Relaxed structures from a DFT study of Ni on Al's site paired with one Al vacancy in NiAl (Pm-3m)

They can include metastable forms and reference structures, such as a clean host or a free molecule. Learned potentials proposed many of the starting structures, and made any amorphous part.

A periodic cell (Al52Ni55), relaxed in r2SCAN:
107
Lattice="8.5913 8.5913 0 8.5913 0 8.5913 8.5913 0 -8.5913" pbc="T T T"
Ni 10.083 1.374 -7.223
Al 12.896 4.309 -7.151
Al 15.748 7.159 -7.156
Ni 11.468 2.848 -5.751
Ni 8.598 0.004 -5.738
Ni 8.603 2.85 -5.743
Ni 14.322 5.734 -5.725
Ni 20.079 8.583 -5.673
Al 7.158 1.43 -4.298
Al 10.027 1.434 -4.349
Al 12.893 1.442 -4.299
Al 10.03 4.293 -4.295
Al 12.88 4.294 -4.303
Al 15.749 4.293 -4.298
Al 12.891 7.16 -4.299
Al 15.749 7.175 -4.298
Al 18.608 7.16 -4.296
Ni 5.718 0.004 -2.857
Ni 8.589 0.017 -2.867
Ni 11.45 0.005 -2.881
Ni 5.713 2.85 -2.853
Ni 8.595 2.846 -2.861
Ni 11.451 2.864 -2.87
Ni 14.316 2.869 -2.864
Ni 14.302 5.746 -2.851
Ni 17.177 5.734 -2.87
Ni 11.472 5.756 -2.84
Ni 4.233 1.374 -1.373
Al 7.107 1.434 -1.428
Al 10.022 1.431 -1.434
Al 12.883 1.433 -1.432
Al 15.75 1.442 -1.441
Al 7.161 4.293 -1.426
Al 10.017 4.297 -1.438
Al 12.887 4.303 -1.436
Al 15.754 4.294 -1.428
Al 18.602 4.309 -1.445
Al 10.028 7.162 -1.428
Al 15.751 7.159 -1.439
Al 18.612 7.164 -1.435
Al 21.477 7.16 -1.434
Al 12.824 7.312 -1.373
Ni 8.574 0.005 -0.005
Ni 14.333 0.005 0.001
Ni 5.705 2.848 0.012
Ni 17.202 2.848 -0.017
Ni 8.585 2.864 -0.005
Ni 11.454 2.884 -0.002
Ni 14.322 2.864 0.001
Ni 20.045 2.988 -0.002
Ni 11.453 5.714 -0.002
Ni 17.18 5.728 0.007
Ni 20.045 5.723 -0.002
Ni 8.616 5.756 0.016
Ni 14.291 5.756 -0.02
Ni 14.374 8.583 0.031
Ni 20.045 8.584 -0.002
Ni 25.716 8.583 -0.035
Al 4.113 1.348 1.248
Al 7.157 1.442 1.437
Al 10.024 1.433 1.428
Al 12.885 1.431 1.43
Al 15.8 1.434 1.424
Al 7.153 4.294 1.424
Al 10.02 4.303 1.431
Al 12.89 4.297 1.434
Al 15.746 4.293 1.422
Al 18.609 4.255 1.434
Al 12.879 7.162 1.423
Al 15.749 7.156 1.439
Al 18.613 7.16 1.43
Al 21.477 7.164 1.431
Al 10.083 7.312 1.369
Ni 5.692 0.028 2.828
Ni 5.7 2.84 2.836
Ni 8.605 5.745 2.846
Ni 11.435 5.756 2.835
Ni 8.585 0.004 2.866
Ni 11.457 0.005 2.877
Ni 14.318 0.017 2.862
Ni 14.312 2.846 2.857
Ni 8.591 2.869 2.86
Ni 11.456 2.864 2.866
Ni 14.327 5.715 2.871
Ni 17.186 5.719 2.857
Ni 20.036 5.728 2.863
Al 7.158 1.435 4.294
Al 10.014 1.442 4.295
Al 12.88 1.434 4.345
Al 10.027 4.294 4.298
Al 12.877 4.293 4.291
Al 15.749 4.271 4.293
Al 12.895 7.156 4.293
Al 15.749 7.171 4.294
Al 18.603 7.156 4.294
Ni 5.731 0.004 5.721
Ni 11.439 2.848 5.747
Ni 11.463 5.728 5.724
Ni 14.313 5.719 5.73
Ni 17.171 5.715 5.716
Ni 20.011 8.583 5.669
Ni 8.624 0.029 5.759
Ni 8.616 2.84 5.752
Al 15.75 7.156 7.148
Al 12.889 4.255 7.153
Al 10.203 1.348 7.338
Ni 14.319 5.728 8.58

A periodic cell (Al52Ni55), relaxed in r2SCAN:
107
Lattice="8.5913 8.5913 0 8.5913 0 8.5913 8.5913 0 -8.5913" pbc="T T T"
Ni 8.592 0.003 -8.59
Al 12.845 4.255 -7.297
Ni 10.084 1.495 -7.223
Al 15.744 7.155 -7.167
Ni 8.601 0.012 -5.741
Ni 11.45 0.003 -5.732
Ni 8.592 2.861 -5.732
Ni 11.482 2.892 -5.671
Ni 14.305 5.716 -5.742
Al 7.153 1.438 -4.292
Al 10.025 1.435 -4.349
Al 12.893 1.427 -4.294
Al 10.016 4.304 -4.294
Al 12.891 4.302 -4.303
Al 15.753 4.291 -4.301
Al 12.88 7.163 -4.301
Al 15.755 7.166 -4.304
Al 18.619 7.155 -4.292
Ni 5.714 0.013 -2.853
Ni 8.6 0.01 -2.874
Ni 11.454 0 -2.866
Ni 8.59 2.864 -2.866
Ni 11.448 2.859 -2.881
Ni 14.321 2.87 -2.869
Ni 8.582 5.718 -2.856
Ni 11.459 5.731 -2.869
Ni 14.319 5.73 -2.867
Ni 17.194 5.716 -2.853
Ni 22.899 8.583 -2.856
Al 7.161 1.425 -1.439
Al 10.023 1.434 -1.436
Al 12.884 1.43 -1.432
Al 15.746 1.427 -1.441
Al 4.254 1.568 -1.393
Al 7.107 4.293 -1.431
Al 10.02 4.295 -1.432
Al 12.884 4.294 -1.432
Al 15.755 4.302 -1.439
Al 18.749 4.255 -1.393
Al 21.474 7.108 -1.431
Al 10.016 7.157 -1.441
Al 12.891 7.165 -1.44
Al 15.753 7.163 -1.429
Al 18.605 7.163 -1.439
Ni 5.69 0.036 -0.002
Ni 14.318 0 -0.002
Ni 5.784 2.836 0.026
Ni 8.575 2.869 -0.007
Ni 11.454 2.864 -0.002
Ni 14.332 2.859 0.003
Ni 17.123 2.892 -0.03
Ni 8.589 5.728 -0.002
Ni 11.448 5.743 0.004
Ni 14.32 5.731 -0.007
Ni 17.217 5.692 -0.002
Ni 20.017 5.786 0.026
Ni 11.482 8.534 -0.03
Ni 17.178 8.589 0.004
Ni 20.05 8.576 -0.007
Al 7.153 1.427 1.436
Al 10.023 1.434 1.428
Al 12.888 1.434 1.429
Al 15.8 1.436 1.427
Al 4.159 1.473 1.389
Al 18.654 4.161 1.389
Al 7.161 4.301 1.438
Al 10.023 4.298 1.429
Al 12.884 4.295 1.432
Al 15.746 4.304 1.435
Al 10.025 7.211 1.427
Al 12.893 7.157 1.435
Al 15.746 7.156 1.425
Al 18.607 7.155 1.436
Al 21.482 7.163 1.438
Ni 5.714 0.013 2.85
Ni 5.69 2.864 2.826
Ni 17.193 5.715 2.85
Ni 20.045 5.692 2.826
Ni 14.326 0.01 2.852
Ni 8.587 2.859 2.865
Ni 11.459 2.87 2.877
Ni 14.318 2.864 2.862
Ni 8.599 5.736 2.852
Ni 11.454 5.728 2.862
Ni 14.308 5.718 2.87
Ni 17.179 8.59 2.864
Ni 20.039 8.589 2.865
Al 7.154 1.438 4.297
Al 10.016 1.427 4.299
Al 12.891 1.425 4.291
Al 10.014 4.301 4.29
Al 12.882 4.293 4.345
Al 15.754 4.291 4.289
Al 12.88 7.165 4.289
Al 15.743 7.154 4.3
Al 18.618 7.156 4.297
Ni 8.602 0.013 5.738
Ni 11.426 2.836 5.668
Ni 14.315 2.868 5.728
Ni 11.457 5.726 5.728
Ni 14.306 5.717 5.737
Ni 11.454 0.036 5.761
Ni 8.626 2.864 5.761
Ni 12.823 4.234 7.22
Al 15.754 7.165 7.163
Al 10.062 1.473 7.293
Ni 14.315 5.726 8.586

A periodic cell (Al52Ni55), relaxed in r2SCAN:
107
Lattice="8.5913 8.5913 0 8.5913 0 8.5913 8.5913 0 -8.5913" pbc="T T T"
Al 12.885 4.303 -7.161
Al 15.745 7.166 -7.163
Ni 10.023 1.45 -7.148
Ni 11.473 2.871 -5.723
Ni 14.319 5.727 -5.729
Ni 17.177 8.586 -5.727
Al 10.024 1.434 -4.354
Al 7.157 1.44 -4.299
Al 12.888 1.43 -4.295
Al 10.018 4.301 -4.296
Al 12.89 4.293 -4.304
Al 15.745 4.293 -4.292
Al 12.865 7.178 -4.28
Al 15.755 7.159 -4.308
Al 18.612 7.156 -4.294
Ni 8.582 0.011 -2.87
Ni 11.444 0.004 -2.877
Ni 8.59 2.857 -2.864
Ni 11.448 2.876 -2.875
Ni 14.321 2.872 -2.861
Ni 11.467 5.701 -2.856
Ni 17.172 5.726 -2.868
Ni 14.384 8.57 -2.882
Ni 14.291 5.756 -2.849
Ni 4.223 1.373 -1.483
Al 10.04 7.178 -1.46
Al 12.826 7.311 -1.48
Al 7.11 1.431 -1.435
Al 10.022 1.431 -1.441
Al 12.883 1.43 -1.435
Al 15.751 1.436 -1.435
Al 7.16 4.297 -1.437
Al 10.019 4.295 -1.429
Al 12.888 4.298 -1.427
Al 15.756 4.291 -1.43
Al 18.605 4.309 -1.432
Al 15.755 7.156 -1.424
Al 18.613 7.163 -1.434
Al 21.473 7.163 -1.433
Ni 5.72 0.009 0.003
Ni 8.585 0.01 -0.002
Ni 14.33 0.012 0.009
Ni 5.707 2.843 -0.01
Ni 17.2 2.844 -0.029
Ni 8.585 2.853 -0.012
Ni 11.456 2.868 0.001
Ni 14.323 2.855 0.002
Ni 20.045 2.886 -0.014
Ni 8.592 5.728 0.004
Ni 14.302 5.743 -0.022
Ni 17.187 5.727 0.008
Ni 20.044 5.72 0.004
Ni 11.46 5.755 -0.022
Ni 20.042 8.59 0.016
Ni 11.421 8.558 0.067
Al 4.233 1.435 1.376
Al 7.155 1.429 1.433
Al 10.02 1.439 1.43
Al 12.894 1.437 1.434
Al 15.808 1.432 1.431
Al 18.616 4.237 1.43
Al 7.147 4.284 1.419
Al 10.03 4.295 1.427
Al 12.883 4.295 1.43
Al 15.744 4.295 1.425
Al 10.008 7.197 1.437
Al 12.893 7.151 1.431
Al 15.745 7.168 1.427
Al 18.611 7.155 1.43
Al 21.484 7.159 1.429
Ni 5.716 0.015 2.849
Ni 11.463 0.01 2.837
Ni 5.711 2.848 2.85
Ni 14.297 0.02 2.884
Ni 11.469 2.836 2.892
Ni 14.307 2.843 2.872
Ni 8.588 2.863 2.862
Ni 17.169 2.879 2.876
Ni 8.591 5.727 2.853
Ni 11.447 5.728 2.853
Ni 14.319 5.73 2.865
Ni 17.189 5.726 2.857
Ni 20.037 5.743 2.875
Ni 11.464 8.586 2.857
Ni 17.201 8.589 2.882
Al 7.155 1.438 4.29
Al 10.044 1.408 4.322
Al 10.015 4.298 4.288
Al 12.893 4.3 4.286
Al 15.747 4.291 4.299
Al 12.882 7.165 4.29
Al 15.748 7.159 4.288
Al 18.65 7.195 4.329
Al 12.833 1.379 4.44
Ni 8.565 0.012 5.733
Ni 8.619 2.834 5.738
Ni 11.431 2.932 5.71
Ni 14.31 2.863 5.73
Ni 11.462 5.718 5.727
Ni 14.315 5.726 5.736
Ni 17.194 5.748 5.723
Ni 14.334 8.586 5.723
Al 10.158 1.39 7.151
Al 12.882 4.248 7.161
Al 15.755 7.165 7.17
Ni 8.619 0.016 8.558
Ni 14.31 5.728 8.576

A periodic cell (Al52Ni55), relaxed in r2SCAN:
107
Lattice="8.5913 8.5913 0 8.5913 0 8.5913 8.5913 0 -8.5913" pbc="T T T"
Al 12.941 4.237 -7.317
Al 15.752 7.157 -7.155
Ni 10.001 1.41 -7.139
Ni 11.486 2.883 -5.753
Ni 11.466 5.708 -5.754
Ni 14.3 5.697 -5.755
Ni 5.732 0.002 -5.731
Ni 14.306 2.871 -5.707
Ni 17.166 8.566 -5.704
Al 10.023 1.439 -4.358
Al 7.161 1.425 -4.295
Al 12.883 1.43 -4.294
Al 10.021 4.298 -4.296
Al 12.875 4.295 -4.307
Al 15.754 4.302 -4.298
Al 18.625 7.143 -4.282
Al 12.887 7.161 -4.299
Al 15.741 7.155 -4.293
Ni 8.598 0.003 -2.871
Ni 11.457 0.005 -2.862
Ni 11.442 2.86 -2.879
Ni 14.319 2.869 -2.883
Ni 8.57 5.712 -2.85
Ni 11.46 5.726 -2.864
Ni 14.311 5.728 -2.866
Ni 17.185 5.713 -2.851
Ni 2.875 0.024 -2.846
Ni 5.708 0.025 -2.835
Ni 8.57 2.874 -2.846
Al 10.023 1.431 -1.446
Al 12.887 1.433 -1.432
Al 15.745 1.434 -1.439
Al 7.14 1.452 -1.416
Al 4.35 1.587 -1.375
Al 7.014 4.244 -1.382
Al 10.018 4.3 -1.438
Al 12.884 4.29 -1.428
Al 15.756 4.288 -1.426
Al 18.674 4.291 -1.43
Al 21.476 7.115 -1.432
Al 10.021 7.158 -1.436
Al 12.875 7.169 -1.433
Al 15.754 7.16 -1.44
Al 18.613 7.162 -1.431
Ni 2.894 0.024 -0.022
Ni 8.57 0.022 0
Ni 19.967 2.826 0.036
Ni 8.615 2.874 -0.012
Ni 11.435 2.862 0
Ni 14.331 2.852 0.01
Ni 17.19 2.872 -0.01
Ni 8.569 5.708 -0.012
Ni 11.442 5.741 0.001
Ni 14.319 5.745 -0.007
Ni 17.193 5.721 -0.006
Ni 20.043 5.728 0.005
Ni 22.927 5.798 0.012
Ni 14.306 8.569 -0.009
Ni 20.046 8.589 -0.008
Ni 22.914 8.585 0
Al 4.266 1.44 1.422
Al 10.022 1.431 1.431
Al 12.891 1.433 1.428
Al 15.81 1.429 1.433
Al 7.111 1.474 1.388
Al 7.14 4.277 1.41
Al 10.022 4.308 1.431
Al 12.887 4.294 1.429
Al 15.745 4.3 1.428
Al 18.607 4.257 1.439
Al 10.023 7.219 1.423
Al 12.883 7.156 1.432
Al 15.752 7.159 1.43
Al 18.616 7.154 1.422
Al 21.471 7.166 1.435
Ni 5.729 0.025 2.837
Ni 8.57 2.862 2.84
Ni 8.585 0.005 2.857
Ni 11.451 0.002 2.86
Ni 11.454 2.87 2.864
Ni 14.323 2.862 2.868
Ni 17.176 2.875 2.869
Ni 8.598 5.733 2.859
Ni 11.457 5.724 2.857
Ni 14.31 5.727 2.868
Ni 17.186 5.729 2.854
Ni 11.461 8.583 2.87
Al 7.16 1.431 4.294
Al 10.024 1.44 4.299
Al 12.88 1.427 4.287
Al 10.021 4.292 4.291
Al 12.885 4.294 4.338
Al 15.758 4.302 4.285
Al 12.885 7.165 4.288
Al 15.742 7.157 4.296
Al 18.617 7.157 4.296
Ni 8.595 0.008 5.723
Ni 14.336 2.85 5.655
Ni 8.602 2.867 5.732
Ni 11.452 2.857 5.725
Ni 11.473 5.713 5.741
Ni 14.312 5.722 5.731
Ni 14.31 8.585 5.726
Al 10.016 1.423 7.196
Ni 12.932 4.226 7.226
Al 15.758 7.168 7.151
Ni 17.176 8.584 8.578

A periodic cell (Al52Ni55), relaxed in r2SCAN:
107
Lattice="8.5913 8.5913 0 8.5913 0 8.5913 8.5913 0 -8.5913" pbc="T T T"
Ni 10.021 1.442 -7.181
Al 12.887 4.31 -7.161
Al 15.744 7.16 -7.161
Ni 11.422 0.008 -5.739
Ni 11.485 2.848 -5.726
Ni 14.313 2.898 -5.735
Ni 14.325 5.713 -5.723
Ni 17.191 8.586 -5.727
Al 7.158 1.431 -4.299
Al 10.021 1.439 -4.345
Al 12.926 1.397 -4.342
Al 10.023 4.297 -4.298
Al 12.879 4.294 -4.298
Al 15.757 4.297 -4.291
Al 12.887 7.16 -4.305
Al 15.749 7.172 -4.299
Al 18.613 7.156 -4.291
Ni 8.594 0.014 -2.863
Ni 11.468 0.008 -2.89
Ni 14.318 2.849 -2.885
Ni 8.592 2.851 -2.866
Ni 11.455 2.851 -2.878
Ni 11.465 5.73 -2.863
Ni 14.311 5.732 -2.856
Ni 17.177 5.733 -2.872
Ni 14.323 8.585 -2.857
Ni 22.908 8.588 -2.829
Ni 4.276 1.441 -1.437
Al 7.112 1.44 -1.436
Al 10.02 1.428 -1.437
Al 12.882 1.437 -1.432
Al 15.757 1.437 -1.437
Al 7.159 4.296 -1.434
Al 10.023 4.293 -1.434
Al 12.889 4.297 -1.433
Al 15.75 4.294 -1.433
Al 18.61 4.308 -1.438
Al 10.02 7.155 -1.437
Al 12.876 7.208 -1.436
Al 15.758 7.156 -1.435
Al 18.614 7.167 -1.434
Al 21.471 7.154 -1.43
Ni 5.72 0.008 -0.035
Ni 8.566 0.009 0.011
Ni 11.453 0 -0.004
Ni 14.327 0.007 -0.014
Ni 5.73 2.848 0.026
Ni 8.579 2.851 -0.001
Ni 11.456 2.865 -0.001
Ni 14.324 2.86 0
Ni 17.176 2.869 -0.02
Ni 20.052 2.897 0.004
Ni 8.594 5.729 0.008
Ni 11.46 5.737 0.003
Ni 14.313 5.747 0.004
Ni 17.182 5.731 0.013
Ni 20.047 5.723 -0.002
Ni 11.474 8.556 0.018
Al 4.258 1.421 1.392
Al 10.025 1.437 1.425
Al 12.892 1.431 1.435
Al 15.804 1.432 1.429
Al 18.617 4.238 1.431
Al 7.158 4.294 1.422
Al 10.024 4.297 1.432
Al 12.882 4.292 1.426
Al 15.751 4.296 1.423
Al 10.021 7.207 1.419
Al 18.618 7.154 1.423
Al 21.48 7.163 1.432
Al 7.115 1.397 1.469
Al 12.923 7.188 1.466
Al 15.714 7.195 1.455
Ni 11.443 0.007 2.87
Ni 14.319 0.014 2.862
Ni 8.572 2.849 2.861
Ni 11.457 2.86 2.868
Ni 14.32 2.869 2.863
Ni 17.18 2.871 2.865
Ni 8.601 5.732 2.854
Ni 11.461 5.747 2.856
Ni 14.321 5.689 2.864
Ni 17.172 5.739 2.855
Ni 20.031 5.722 2.856
Ni 17.219 8.588 2.86
Al 7.132 1.401 4.266
Al 10.02 1.437 4.3
Al 12.886 1.431 4.348
Al 10.024 4.294 4.293
Al 12.88 4.296 4.294
Al 15.756 4.285 4.298
Al 12.912 7.195 4.257
Al 15.722 7.19 4.265
Al 18.619 7.158 4.303
Ni 8.587 0.012 5.721
Ni 8.599 2.847 5.734
Ni 11.436 2.869 5.719
Ni 14.322 2.871 5.723
Ni 11.469 5.731 5.725
Ni 14.312 5.74 5.715
Ni 17.174 5.731 5.718
Ni 20.031 8.59 5.726
Al 10.088 1.429 7.223
Al 12.887 4.238 7.16
Al 15.76 7.159 7.163
Ni 8.592 0 8.575
Ni 14.313 5.722 8.574

A periodic cell (Al52Ni55), relaxed in r2SCAN:
107
Lattice="8.5913 8.5913 0 8.5913 0 8.5913 8.5913 0 -8.5913" pbc="T T T"
Ni 14.313 5.721 -8.586
Ni 10.081 1.365 -7.229
Al 12.89 4.254 -7.155
Al 15.741 7.155 -7.15
Ni 11.454 2.829 -5.765
Ni 8.584 0.006 -5.724
Ni 11.454 0.012 -5.669
Ni 8.596 2.845 -5.749
Ni 14.308 5.722 -5.731
Al 7.149 1.434 -4.289
Al 10.018 1.439 -4.339
Al 12.89 1.439 -4.34
Al 10.035 4.285 -4.309
Al 12.874 4.285 -4.309
Al 15.752 4.287 -4.306
Al 12.888 7.16 -4.295
Al 15.748 7.167 -4.297
Al 18.616 7.164 -4.299
Ni 8.595 0.007 -2.873
Ni 11.454 0.016 -2.874
Ni 14.313 0.008 -2.873
Ni 8.601 2.863 -2.872
Ni 11.454 2.859 -2.869
Ni 14.308 2.863 -2.872
Ni 8.593 5.721 -2.873
Ni 11.454 5.74 -2.854
Ni 14.315 5.721 -2.873
Ni 17.188 5.725 -2.869
Ni 5.697 0.012 -2.833
Ni 5.708 2.853 -2.846
Al 7.168 1.444 -1.439
Al 10.024 1.435 -1.433
Al 12.884 1.435 -1.433
Al 15.741 1.444 -1.439
Al 7.16 4.296 -1.427
Al 10.02 4.299 -1.434
Al 12.888 4.299 -1.434
Al 15.748 4.297 -1.427
Al 18.616 4.295 -1.43
Al 15.757 7.149 -1.445
Al 10.049 7.181 -1.413
Al 12.86 7.181 -1.413
Al 18.617 7.16 -1.433
Al 21.474 7.16 -1.434
Al 4.255 1.383 -1.285
Ni 8.581 -0.001 -0.003
Ni 5.733 2.869 0.004
Ni 8.589 2.87 0.008
Ni 11.454 2.885 0
Ni 14.32 2.87 0.008
Ni 17.176 2.87 0.004
Ni 20.045 2.925 0.009
Ni 11.454 5.72 0.016
Ni 17.186 5.721 0.005
Ni 20.046 5.72 0.013
Ni 8.62 5.761 0.01
Ni 14.288 5.761 0.01
Ni 14.398 8.566 -0.028
Ni 20.046 8.588 -0.005
Ni 22.918 8.59 -0.003
Ni 25.693 8.566 -0.028
Ni 4.236 1.365 1.363
Al 7.116 1.429 1.427
Al 10.022 1.431 1.429
Al 12.886 1.431 1.429
Al 15.793 1.429 1.427
Al 7.168 4.305 1.431
Al 10.023 4.307 1.437
Al 12.886 4.307 1.437
Al 15.74 4.305 1.431
Al 18.609 4.255 1.437
Al 15.759 7.155 1.441
Al 18.615 7.161 1.433
Al 21.476 7.161 1.433
Al 10.062 7.308 1.381
Al 12.846 7.309 1.381
Ni 5.721 2.845 2.843
Ni 11.454 5.776 2.821
Ni 5.733 0.006 2.867
Ni 8.589 0.011 2.868
Ni 11.454 0.002 2.882
Ni 14.32 0.011 2.868
Ni 8.591 2.857 2.855
Ni 11.454 2.865 2.863
Ni 14.317 2.857 2.855
Ni 8.609 5.748 2.851
Ni 14.299 5.748 2.851
Ni 17.192 5.722 2.86
Ni 20.045 5.725 2.856
Al 7.168 1.434 4.303
Al 10.023 1.44 4.305
Al 12.886 1.44 4.305
Al 10.033 4.295 4.292
Al 12.875 4.295 4.293
Al 15.748 4.287 4.285
Al 12.884 7.164 4.292
Al 15.752 7.167 4.294
Al 18.611 7.16 4.296
Ni 11.454 0.019 5.718
Ni 8.609 2.853 5.745
Ni 11.454 5.727 5.724
Ni 14.311 5.724 5.722
Ni 8.62 0.012 5.758
Ni 11.454 2.823 5.773
Al 15.742 7.149 7.147
Al 12.884 4.294 7.162
Al 10.062 1.383 7.306

A periodic cell (Al52Ni55), relaxed in r2SCAN:
107
Lattice="8.5913 8.5913 0 8.5913 0 8.5913 8.5913 0 -8.5913" pbc="T T T"
Ni 10.029 1.433 -7.17
Al 12.888 4.292 -7.168
Al 15.746 7.157 -7.16
Ni 11.464 2.867 -5.724
Ni 14.317 5.729 -5.726
Ni 17.172 8.586 -5.718
Al 10.02 1.433 -4.351
Al 7.146 1.433 -4.285
Al 12.89 1.433 -4.296
Al 10.021 4.3 -4.295
Al 12.882 4.293 -4.302
Al 15.751 4.297 -4.299
Al 12.884 7.169 -4.291
Al 15.742 7.174 -4.29
Al 18.613 7.157 -4.294
Ni 8.592 0.01 -2.866
Ni 11.45 0.01 -2.87
Ni 8.592 2.857 -2.866
Ni 11.449 2.857 -2.87
Ni 14.315 2.867 -2.864
Ni 11.46 5.731 -2.862
Ni 14.313 5.732 -2.861
Ni 17.178 5.729 -2.865
Ni 2.871 0.023 -2.845
Ni 5.709 0.015 -2.848
Ni 5.709 2.852 -2.848
Al 7.13 1.433 -1.433
Al 10.019 1.433 -1.437
Al 12.885 1.433 -1.433
Al 15.748 1.433 -1.439
Al 7.152 4.289 -1.431
Al 10.022 4.296 -1.433
Al 12.883 4.298 -1.431
Al 15.753 4.293 -1.43
Al 18.62 4.293 -1.437
Al 10.028 7.165 -1.437
Al 12.881 7.193 -1.429
Al 15.743 7.169 -1.432
Al 18.614 7.161 -1.433
Al 21.474 7.16 -1.431
Ni 2.884 0.009 -0.023
Ni 5.707 0.023 -0.01
Ni 8.587 0.003 -0.005
Ni 11.455 0.003 -0.002
Ni 14.322 0.009 0.003
Ni 5.707 2.844 -0.01
Ni 2.883 2.857 -0.022
Ni 8.587 2.863 -0.004
Ni 11.455 2.863 -0.002
Ni 14.322 2.857 0.003
Ni 17.174 2.868 -0.013
Ni 8.597 5.735 0.005
Ni 11.449 5.736 0.003
Ni 14.314 5.731 -0.008
Ni 17.188 5.723 0.005
Ni 20.04 5.721 0.003
Al 4.24 1.433 1.405
Al 7.148 1.433 1.423
Al 10.021 1.433 1.43
Al 12.889 1.433 1.433
Al 15.804 1.433 1.432
Al 18.623 4.225 1.42
Al 7.149 4.288 1.421
Al 10.021 4.302 1.431
Al 12.885 4.297 1.43
Al 15.746 4.3 1.431
Al 10.032 7.233 1.42
Al 12.889 7.165 1.423
Al 15.74 7.169 1.421
Al 18.612 7.155 1.431
Al 21.477 7.161 1.43
Ni 2.873 0 2.868
Ni 5.72 0.01 2.854
Ni 8.59 0 2.863
Ni 11.456 0.004 2.865
Ni 14.319 0.01 2.86
Ni 5.72 2.857 2.854
Ni 8.59 2.867 2.863
Ni 11.456 2.863 2.864
Ni 14.319 2.857 2.86
Ni 17.171 2.872 2.872
Ni 8.597 5.736 2.856
Ni 11.447 5.735 2.855
Ni 14.317 5.729 2.866
Ni 17.188 5.721 2.856
Ni 20.038 5.723 2.855
Al 7.158 1.433 4.294
Al 10.028 1.433 4.304
Al 12.885 1.433 4.322
Al 10.031 4.288 4.303
Al 12.884 4.289 4.3
Al 15.742 4.284 4.301
Al 12.882 7.165 4.29
Al 15.751 7.16 4.292
Al 18.622 7.169 4.303
Ni 8.598 0.009 5.731
Ni 11.462 2.844 5.745
Ni 8.598 2.857 5.731
Ni 11.46 5.727 5.729
Ni 14.313 5.726 5.731
Ni 17.178 5.728 5.726
Ni 14.315 8.59 5.727
Al 10.047 1.433 7.212
Al 12.881 4.264 7.163
Al 15.753 7.164 7.161
Ni 14.314 5.726 8.583
Ni 17.175 8.59 8.578

A periodic cell (Al52Ni55), relaxed in r2SCAN:
107
Lattice="8.5913 8.5913 0 8.5913 0 8.5913 8.5913 0 -8.5913" pbc="T T T"
Ni 9.964 1.433 -7.16
Al 12.893 4.269 -7.16
Al 15.742 7.151 -7.16
Ni 11.485 2.808 -5.784
Ni 14.311 5.721 -5.725
Ni 17.16 8.579 -5.715
Al 10.026 1.433 -4.366
Al 7.15 1.433 -4.287
Al 12.893 1.433 -4.323
Al 10.041 4.28 -4.312
Al 12.874 4.277 -4.316
Al 15.744 4.289 -4.303
Al 12.882 7.161 -4.298
Al 15.751 7.158 -4.294
Al 18.633 7.176 -4.312
Ni 8.601 0.004 -2.873
Ni 11.451 0.014 -2.872
Ni 8.601 2.861 -2.873
Ni 11.451 2.851 -2.872
Ni 14.311 2.868 -2.871
Ni 8.596 5.728 -2.864
Ni 11.458 5.728 -2.864
Ni 14.31 5.728 -2.864
Ni 17.187 5.728 -2.864
Ni 14.311 8.588 -2.857
Al 4.302 1.433 -1.405
Al 7.157 1.433 -1.429
Al 10.022 1.433 -1.437
Al 12.887 1.433 -1.435
Al 15.742 1.433 -1.442
Al 7.153 4.289 -1.425
Al 10.025 4.298 -1.434
Al 12.882 4.295 -1.431
Al 15.751 4.298 -1.435
Al 18.633 4.28 -1.416
Al 10.041 7.176 -1.417
Al 12.874 7.18 -1.413
Al 15.744 7.167 -1.425
Al 18.617 7.159 -1.434
Al 21.473 7.161 -1.431
Ni 5.72 0.019 0.018
Ni 8.589 0 -0.002
Ni 11.455 0.005 0.004
Ni 14.322 0.006 0.005
Ni 5.72 2.846 0.018
Ni 8.589 2.865 -0.001
Ni 11.455 2.86 0.004
Ni 14.322 2.86 0.005
Ni 17.16 2.878 -0.014
Ni 8.601 5.737 0.003
Ni 11.451 5.736 0.013
Ni 14.311 5.735 -0.004
Ni 17.192 5.72 0.003
Ni 20.042 5.721 0.013
Ni 2.893 0.057 0.055
Ni 2.894 2.808 0.056
Al 7.141 1.433 1.431
Al 10.018 1.433 1.431
Al 12.893 1.433 1.431
Al 15.798 1.433 1.431
Al 18.617 4.227 1.431
Al 7.157 4.293 1.431
Al 10.022 4.301 1.431
Al 12.887 4.299 1.431
Al 15.742 4.306 1.431
Al 10.026 7.23 1.431
Al 12.893 7.187 1.431
Al 15.748 7.163 1.431
Al 18.613 7.156 1.431
Al 21.478 7.158 1.431
Ni 5.72 0.019 2.845
Ni 2.894 0.057 2.807
Ni 5.72 2.846 2.845
Ni 11.451 5.736 2.85
Ni 20.042 5.721 2.85
Ni 8.589 0 2.864
Ni 11.455 0.005 2.859
Ni 14.322 0.006 2.858
Ni 8.589 2.865 2.864
Ni 11.455 2.86 2.858
Ni 14.322 2.859 2.858
Ni 17.16 2.878 2.876
Ni 8.601 5.737 2.86
Ni 14.311 5.735 2.867
Ni 17.192 5.72 2.86
Al 7.157 1.433 4.292
Al 10.022 1.433 4.3
Al 12.887 1.433 4.297
Al 10.025 4.298 4.296
Al 12.882 4.295 4.294
Al 15.751 4.298 4.297
Al 12.874 7.18 4.276
Al 15.744 7.167 4.288
Al 18.617 7.159 4.296
Ni 8.601 0.004 5.736
Ni 11.451 0.014 5.734
Ni 8.601 2.861 5.736
Ni 11.451 2.851 5.734
Ni 14.311 2.868 5.734
Ni 11.458 5.728 5.727
Ni 14.31 5.728 5.727
Ni 14.311 8.589 5.72
Al 10.026 1.433 7.228
Al 12.874 4.277 7.178
Al 15.751 7.158 7.157
Ni 14.311 5.721 8.587
Ni 17.16 8.579 8.577
